Relaxed crystal structures

GdSc4N5 (C2/m), relaxed in r2SCAN:
{"group": "C2/m", "cell": {"a": 10.795, "b": 3.249, "c": 7.995, "beta": 119.48}, "sites": [["Gd", "2a", 0, 0, 0], ["Sc", "4i", 0.8048, 0, 0.2068], ["Sc", "4i", 0.3976, 0, 0.5933], ["N", "4i", 0.2057, 0, 0.3111], ["N", "4i", 0.3949, 0, 0.1099], ["N", "2c", 0, 0, 0.5]]}

GdSc2B6 (C2/m), relaxed in r2SCAN:
{"group": "C2/m", "cell": {"a": 9.263, "b": 3.195, "c": 6.643, "beta": 93.32}, "sites": [["Gd", "2a", 0, 0, 0], ["Sc", "4i", 0.3316, 0, 0.3348], ["B", "4i", 0.0583, 0, 0.396], ["B", "4i", 0.2751, 0, 0.9411], ["B", "4i", 0.6164, 0, 0.2881]]}

GdScB4 (P6/mmm), relaxed in r2SCAN:
{"group": "P6/mmm", "cell": {"a": 3.209, "c": 15.087}, "sites": [["Gd", "2e", 0, 0, 0.1323], ["Sc", "2e", 0, 0, 0.3828], ["B", "2c", "1/3", "2/3", 0], ["B", "4h", "1/3", "2/3", 0.269], ["B", "2d", "1/3", "2/3", 0.5]]}
